Relaxed surfaces of MnTa2B4 (Immm)

Miller indices refer to the conventional cell with roughly a = 3.1 Å, b = 3.3 Å, c = 13.8 Å. A slab's termination, or an adsorbate's site, needn't be the most stable one. Unless it was free, the lattice is the bulk crystal's, which may come from another functional.

A (112) slab (40 B, 10 Mn and 20 Ta atoms), relaxed in r2SCAN:
70
Lattice="8.4563 0 0 -3.8309 7.7386 0 0 0 24.4527" pbc="T T F"
B 7.167 2.159 7.51
B 1.023 6.029 7.51
Ta 5.562 0.487 7.715
Ta -0.581 4.357 7.715
B 1.857 1.478 7.876
B 4.17 5.347 7.876
Mn 0.007 0.014 8.093
B 0.427 2.339 8.052
Mn 2.319 3.884 8.093
B 2.739 6.209 8.052
B 3.524 1.751 8.237
B -2.62 5.621 8.237
Ta 5.225 3.359 8.278
Ta -0.918 7.228 8.278
B 0.495 3.532 9.58
B 2.808 7.401 9.58
Ta 7.233 1.942 9.818
B 3.523 2.931 9.801
Ta 1.089 5.811 9.818
B -2.621 6.801 9.801
Mn 1.677 1.417 10.189
Mn 3.989 5.287 10.189
Ta 4.56 0.933 10.363
B 2.129 3.782 10.373
Ta -1.584 4.802 10.363
B 4.442 7.651 10.373
B 5.157 3.198 10.579
B -0.987 7.068 10.579
B -0.148 1.105 11.742
B 2.165 4.975 11.742
Ta 0.445 3.388 11.944
Ta 2.758 7.258 11.944
B 2.878 0.513 11.961
B 5.191 4.383 11.961
Mn 3.337 2.876 12.226
Mn -2.807 6.745 12.226
B 1.482 1.369 12.491
Ta 6.228 2.363 12.509
B 3.795 5.238 12.491
Ta 0.084 6.232 12.509
B 4.508 0.777 12.711
B -1.635 4.646 12.711
B 1.516 2.553 13.873
B 3.829 6.423 13.873
Ta -0.199 0.949 14.089
B 4.544 1.97 14.08
Ta 2.114 4.819 14.089
B -1.599 5.839 14.08
Mn 2.684 0.465 14.264
Mn 4.996 4.334 14.264
Ta -0.56 3.81 14.635
Ta 1.753 7.679 14.635
B 3.15 2.82 14.651
B -2.993 6.69 14.651
B 6.178 2.22 14.872
B 0.035 6.089 14.872
B 0.837 0.131 16.216
Ta 1.448 2.393 16.175
B 3.149 4 16.216
Ta 3.761 6.262 16.175
Mn 4.354 1.868 16.359
B 6.247 3.412 16.401
Mn -1.79 5.737 16.359
B 0.103 7.281 16.401
B 2.504 0.404 16.576
B 4.816 4.274 16.576
Ta 7.255 1.395 16.738
Ta 1.111 5.264 16.738
B -0.494 3.592 16.943
B 1.819 7.461 16.943

A (015) slab (40 B, 10 Mn and 20 Ta atoms), relaxed in r2SCAN:
70
Lattice="6.139 0 0 1.5429 10.7598 0 0 0 24.1794" pbc="T T F"
B 1.534 6.681 7.49
B 4.603 6.681 7.49
B 3.07 2.682 7.679
B 6.14 2.682 7.679
B 3.069 7.298 7.702
B 6.139 7.298 7.702
Ta 1.534 9.05 7.749
Ta 4.603 9.05 7.749
Ta 1.534 0.961 8.021
Ta 4.604 0.961 8.021
B 1.536 3.3 8.039
B 4.605 3.3 8.039
Mn 3.071 5.023 8.032
Mn 6.14 5.023 8.032
B 1.539 4.35 9.545
B 4.609 4.35 9.545
B 3.068 0.091 9.559
B 6.138 0.091 9.559
Ta 1.54 6.676 9.803
Ta 4.61 6.676 9.803
Mn 3.064 2.501 10.037
Mn 6.133 2.501 10.037
Ta 3.074 9.16 10.177
Ta 6.144 9.16 10.177
B 1.534 0.736 10.312
B 4.603 0.736 10.312
B 3.075 4.97 10.314
B 6.145 4.97 10.314
B 1.538 1.801 11.673
B 4.607 1.801 11.673
B 1.539 8.34 11.768
B 4.609 8.34 11.768
Ta 1.538 4.134 11.892
Ta 4.608 4.134 11.892
Mn 0 0 12.09
Mn 3.07 0 12.09
Ta 3.074 6.626 12.288
Ta 6.144 6.626 12.288
B 3.073 2.42 12.412
B 6.142 2.42 12.412
B 3.075 8.959 12.506
B 6.144 8.959 12.506
B 1.537 5.79 13.866
B 4.607 5.79 13.866
B 3.079 10.024 13.867
B 6.148 10.024 13.867
Ta 1.538 1.6 14.003
Ta 4.608 1.6 14.003
Mn 1.549 8.258 14.142
Mn 4.618 8.258 14.142
Ta 3.072 4.083 14.377
Ta 6.142 4.083 14.377
B 3.073 6.41 14.635
B 6.143 6.41 14.635
B 1.544 10.669 14.62
B 4.614 10.669 14.62
Mn 1.542 5.737 16.147
Mn 4.611 5.737 16.147
B 3.076 7.46 16.141
B 6.146 7.46 16.141
Ta 3.078 9.799 16.159
Ta 6.148 9.799 16.159
Ta 3.079 1.71 16.43
Ta 6.148 1.71 16.43
B 1.543 3.462 16.477
B 4.613 3.462 16.477
B 1.542 8.078 16.501
B 4.611 8.078 16.501
B 3.079 4.079 16.689
B 6.148 4.079 16.689

A (110) slab (40 B, 10 Mn and 20 Ta atoms), relaxed in r2SCAN with the first 28 atoms held:
70
Lattice="7.264 0 0 -2.8043 8.5683 0 0 0 25.0195" pbc="T T F"
Ta 2.623 0.1 10.825
B 5.049 0.895 10.823
B 1.268 2.029 10.826
Ta 3.694 2.823 10.823
Ta 1.221 4.385 10.825
B 3.647 5.179 10.823
B -0.134 6.313 10.826
Ta 2.292 7.107 10.823
B 6.304 0.205 11.946
Mn -0.848 2.611 11.948
B 4.901 4.49 11.946
Mn -2.25 6.895 11.948
B 0.666 0.732 11.95
B -0.736 5.016 11.95
B 1.92 0.043 13.074
Ta 4.346 0.837 13.071
Ta 1.873 2.399 13.073
B 4.299 3.193 13.07
B 0.518 4.327 13.074
Ta 2.944 5.121 13.071
Ta 0.471 6.683 13.073
B 2.897 7.477 13.07
Mn -0.196 0.625 14.196
B 5.553 2.504 14.194
B -0.084 3.03 14.198
Mn -1.598 4.909 14.196
B 4.151 6.788 14.194
B -1.486 7.314 14.198
B 0.719 0.424 7.675
Mn 6.515 2.287 7.685
B 5.039 4.213 7.674
B -0.683 4.708 7.675
Mn 5.113 6.571 7.685
B 3.637 8.497 7.674
B 4.307 2.817 8.395
B 0.726 4.012 8.404
B 2.905 7.101 8.395
B -0.676 8.296 8.404
Ta 4.463 0.519 8.628
Ta 1.962 2.072 8.631
Ta 3.061 4.803 8.628
Ta 0.56 6.356 8.631
B 5.626 2.221 9.729
B 0.018 2.757 9.731
B 4.224 6.505 9.729
B -1.384 7.041 9.731
Mn -0.1 0.317 9.833
Mn -1.502 4.601 9.833
Ta 2.528 0.416 15.302
B 4.969 1.205 15.341
B 1.157 2.324 15.343
Ta 3.589 3.133 15.3
Ta 1.126 4.7 15.302
B 3.567 5.489 15.341
B -0.245 6.609 15.343
Ta 2.187 7.417 15.3
Mn -0.968 2.984 16.427
Mn -2.37 7.268 16.427
B 6.195 0.503 16.608
B 0.586 1.037 16.603
B 4.793 4.788 16.608
B -0.816 5.322 16.603
Ta 4.204 1.158 17.511
Ta 1.8 2.747 17.513
Ta 2.802 5.442 17.511
Ta 0.398 7.031 17.513
B 1.974 0.414 17.572
B 4.038 3.464 17.566
B 0.571 4.698 17.572
B 2.636 7.748 17.566

A (114) slab (48 B, 12 Mn and 24 Ta atoms), relaxed in r2SCAN:
84
Lattice="8.4563 0 0 2.0479 8.7799 0 0 0 25.2592" pbc="T T F"
Ta 7.285 1.365 7.585
B 1.448 4.195 7.623
Ta 8.309 5.755 7.585
B 2.472 8.585 7.623
B 8.421 3.44 7.924
B 9.445 7.83 7.924
B 3.521 0.154 8.071
Mn 1.669 1.762 8.104
B 4.545 4.544 8.071
Mn 2.693 6.152 8.104
B 2.955 3.815 8.236
B 3.979 8.205 8.236
Ta 4.573 2.197 8.37
Ta 5.597 6.586 8.37
Ta 6.586 4.022 9.259
Ta 7.61 8.412 9.259
B 8.281 2.363 9.365
B 9.305 6.753 9.365
B 6.632 1.69 9.71
B 7.656 6.08 9.71
Mn 8.424 0.005 9.91
B 2.858 2.74 9.858
Mn 9.448 4.395 9.91
B 3.882 7.13 9.858
Ta 2.88 0.406 10.279
B 1.213 2.037 10.321
Ta 3.904 4.796 10.279
B 2.236 6.427 10.321
B 6.589 0.601 11.198
Ta 4.92 2.233 11.228
B 7.613 4.991 11.198
Ta 5.944 6.623 11.228
B 5.999 4.298 11.592
B 7.023 8.688 11.592
Mn 7.799 2.628 11.703
Mn 8.823 7.018 11.703
B 1.164 0.971 11.777
B 2.188 5.361 11.777
Ta 2.231 3.032 12.136
Ta 3.255 7.422 12.136
B 7.98 0.272 12.172
B 9.004 4.662 12.172
Ta 3.268 0.477 13.123
B 5.976 3.236 13.087
Ta 4.292 4.867 13.123
B 7 7.626 13.087
B 4.336 2.538 13.482
B 5.359 6.928 13.482
Mn 6.156 0.881 13.556
Mn 7.18 5.271 13.556
B 8.981 3.6 13.667
B 10.004 7.99 13.667
Ta 0.579 1.276 14.031
Ta 1.603 5.666 14.031
B 7.366 2.908 14.061
B 8.39 7.297 14.061
B 4.287 1.472 14.938
B 5.311 5.862 14.938
Ta 2.62 3.103 14.98
Ta 3.643 7.493 14.98
Mn 5.532 3.504 15.349
Mn 6.555 7.894 15.349
B 2.641 0.769 15.402
B 3.665 5.159 15.402
B 7.323 1.818 15.549
B 8.347 6.208 15.549
B 5.675 1.145 15.895
B 6.699 5.535 15.895
Ta 8.393 3.876 16
Ta 9.417 8.266 16
Ta 0.926 1.312 16.889
Ta 1.95 5.702 16.889
B 3.568 4.083 17.023
B 4.592 8.473 17.023
Mn 3.83 1.746 17.155
B 1.978 3.355 17.188
Mn 4.854 6.136 17.155
B 3.002 7.745 17.188
B 5.535 0.069 17.335
B 6.559 4.459 17.335
B 5.075 3.704 17.636
B 6.099 8.094 17.636
Ta 6.67 2.144 17.675
Ta 7.694 6.534 17.675

A (017) slab (56 B, 14 Mn and 28 Ta atoms), relaxed in r2SCAN:
98
Lattice="6.139 0 0 1.5429 13.4597 0 0 0 26.5107" pbc="T T F"
B 3.072 9.08 7.655
B 6.142 9.08 7.655
Ta 1.537 7.407 7.775
Ta 4.607 7.407 7.775
B 1.538 9.632 8.134
B 4.607 9.632 8.134
B 1.536 12.968 8.062
B 4.605 12.968 8.062
B 1.527 0.092 8.294
B 4.596 0.092 8.294
Mn 3.07 11.293 8.388
Mn 6.14 11.293 8.388
Ta 3.062 1.787 8.717
Ta 6.131 1.787 8.717
B 3.069 6.152 9.057
B 6.139 6.152 9.057
Ta 1.533 4.356 9.338
Ta 4.602 4.356 9.338
B 1.539 10.407 9.768
B 4.609 10.407 9.768
B 1.534 6.665 9.907
B 4.603 6.665 9.907
Mn 3.066 8.464 9.951
Mn 6.136 8.464 9.951
Ta 1.541 12.652 10.372
Ta 4.611 12.652 10.372
B 3.075 10.883 10.625
B 6.145 10.883 10.625
B 3.067 3.321 10.753
B 6.137 3.321 10.753
Ta 1.532 1.567 11.148
Ta 4.602 1.567 11.148
B 1.536 7.514 11.439
B 4.606 7.514 11.439
Mn 3.064 5.679 11.504
Mn 6.134 5.679 11.504
B 1.533 3.845 11.581
B 4.602 3.845 11.581
Ta 1.539 9.796 12.033
Ta 4.608 9.796 12.033
B 3.073 8.021 12.282
B 6.143 8.021 12.282
B 3.067 0.502 12.592
B 6.137 0.502 12.592
Ta 3.076 12.192 12.82
Ta 6.145 12.192 12.82
B 1.537 4.669 13.092
B 4.606 4.669 13.092
Mn 3.07 2.834 13.255
Mn 6.139 2.834 13.255
B 1.533 0.998 13.419
B 4.602 0.998 13.419
Ta 1.537 6.935 13.691
Ta 4.606 6.935 13.691
B 3.072 5.165 13.919
B 6.141 5.165 13.919
B 1.539 11.107 14.228
B 4.609 11.107 14.228
Ta 3.074 9.332 14.478
Ta 6.143 9.332 14.478
B 1.537 1.823 14.93
B 4.606 1.823 14.93
Mn 1.548 13.448 15.007
Mn 4.618 13.448 15.007
B 3.076 11.614 15.072
B 6.146 11.614 15.072
Ta 1.537 4.101 15.363
Ta 4.607 4.101 15.363
B 3.072 2.347 15.758
B 6.141 2.347 15.758
B 1.537 8.244 15.886
B 4.607 8.244 15.886
Ta 3.071 6.476 16.139
Ta 6.141 6.476 16.139
Mn 1.546 10.663 16.56
Mn 4.616 10.663 16.56
B 3.079 12.463 16.604
B 6.148 12.463 16.604
B 3.073 8.72 16.743
B 6.143 8.72 16.743
Ta 1.537 1.312 17.173
Ta 4.606 1.312 17.173
B 1.543 12.975 17.454
B 4.612 12.975 17.454
Ta 3.077 3.881 17.793
Ta 6.147 3.881 17.793
Mn 1.542 7.835 18.123
Mn 4.612 7.835 18.123
B 1.543 5.576 18.217
B 4.612 5.576 18.217
B 3.077 6.159 18.448
B 6.146 6.159 18.448
B 3.075 9.496 18.376
B 6.144 9.496 18.376
Ta 3.075 11.721 18.736
Ta 6.145 11.721 18.736
B 1.54 10.047 18.856
B 4.61 10.047 18.856

A (110) slab (80 B, 20 Mn and 40 Ta atoms), relaxed in r2SCAN:
140
Lattice="9.0156 0 0 -4.4966 13.8073 0 0 0 26.1429" pbc="T T F"
B 1.084 8.889 7.522
B 5.592 8.889 7.522
B -1.17 11.812 7.522
B 3.338 11.812 7.522
Ta -1.197 9.466 7.571
Ta 3.311 9.466 7.571
Ta -3.445 11.239 7.568
Ta 1.063 11.239 7.568
B 0.032 7.763 8.468
B 4.54 7.763 8.468
B -2.215 12.944 8.458
B 2.293 12.944 8.458
Mn 2.227 6.993 8.744
Mn 6.734 6.993 8.744
Mn -0.01 13.723 8.74
Mn 4.498 13.723 8.74
B 2.276 0.78 8.755
B 6.784 0.78 8.755
B 0.024 6.118 8.751
B 4.531 6.118 8.751
B 1.188 1.907 9.472
B 5.696 1.907 9.472
B -1.068 4.998 9.472
B 3.44 4.998 9.472
Ta 3.456 2.494 9.681
Ta 7.964 2.494 9.681
Ta 1.203 4.408 9.678
Ta 5.711 4.408 9.678
B -3.274 11.964 9.75
B 1.234 11.964 9.75
B -1.017 8.74 9.753
B 3.491 8.74 9.753
Ta 1.218 9.436 9.789
Ta 5.726 9.436 9.789
Ta -1.033 11.269 9.786
Ta 3.474 11.269 9.786
B 0.186 0.862 10.778
B 4.693 0.862 10.778
B 2.431 6.039 10.778
B 6.939 6.039 10.778
Mn 0.172 6.937 10.933
Mn 4.68 6.937 10.933
B -2.064 7.765 10.885
B 2.444 7.765 10.885
B 0.19 12.941 10.882
B 4.698 12.941 10.882
Mn -2.069 13.78 10.934
Mn 2.439 13.78 10.934
B 3.624 1.826 11.888
B 8.132 1.826 11.888
Ta 1.375 2.511 11.874
Ta 5.882 2.511 11.874
Ta -0.88 4.386 11.87
Ta 3.628 4.386 11.87
B 1.367 5.071 11.887
B 5.875 5.071 11.887
B 1.395 8.734 12.021
B 5.903 8.734 12.021
Ta -0.873 9.426 12.023
Ta 3.635 9.426 12.023
Ta -3.13 11.279 12.019
Ta 1.378 11.279 12.019
B -0.861 11.971 12.019
B 3.646 11.971 12.019
B 2.583 0.857 13.038
B 7.091 0.857 13.038
B 0.326 6.039 13.04
B 4.833 6.039 13.04
Mn -1.921 6.9 13.071
Mn 2.587 6.9 13.071
B 0.34 7.76 13.103
B 4.848 7.76 13.103
B -1.917 12.942 13.105
B 2.591 12.942 13.105
Mn -4.169 13.803 13.071
Mn 0.339 13.803 13.071
B 1.527 1.829 14.124
B 6.035 1.829 14.124
Ta -0.712 2.52 14.124
Ta 3.796 2.52 14.124
Ta 1.539 4.373 14.119
Ta 6.047 4.373 14.119
B -0.729 5.065 14.122
B 3.779 5.065 14.122
B -0.701 8.729 14.256
B 3.807 8.729 14.256
Ta -2.962 9.413 14.273
Ta 1.546 9.413 14.273
Ta -0.708 11.288 14.269
Ta 3.799 11.288 14.269
B -2.958 11.974 14.255
B 1.549 11.974 14.255
Mn 2.735 0.02 15.209
Mn 7.243 0.02 15.209
Mn 0.494 6.862 15.209
Mn 5.002 6.862 15.209
B 0.476 0.858 15.261
B 4.984 0.858 15.261
B -1.778 6.034 15.258
B 2.73 6.034 15.258
B -1.765 7.761 15.365
B 2.743 7.761 15.365
B -4.027 12.937 15.365
B 0.481 12.937 15.365
B -0.568 1.836 16.393
B 3.94 1.836 16.393
Ta 1.7 2.531 16.357
Ta 6.207 2.531 16.357
Ta -0.552 4.363 16.354
Ta 3.955 4.363 16.354
B 1.683 5.059 16.39
B 6.191 5.059 16.39
Ta -0.537 9.391 16.464
Ta 3.971 9.391 16.464
Ta -2.79 11.306 16.462
Ta 1.718 11.306 16.462
B -2.774 8.802 16.671
B 1.734 8.802 16.671
B -0.522 11.893 16.67
B 3.986 11.893 16.67
Mn 0.676 0.077 17.403
Mn 5.184 0.077 17.403
Mn -1.56 6.807 17.399
Mn 2.947 6.807 17.399
B 0.643 7.681 17.392
B 5.15 7.681 17.392
B -1.61 13.019 17.387
B 2.898 13.019 17.387
B 2.881 0.855 17.685
B 7.389 0.855 17.685
B 0.634 6.036 17.675
B 5.142 6.036 17.675
B 1.836 1.987 18.621
B 6.344 1.987 18.621
Ta -0.397 2.56 18.575
Ta 4.111 2.56 18.575
Ta 1.863 4.334 18.572
Ta 6.371 4.334 18.572
B -0.418 4.91 18.621
B 4.09 4.91 18.621
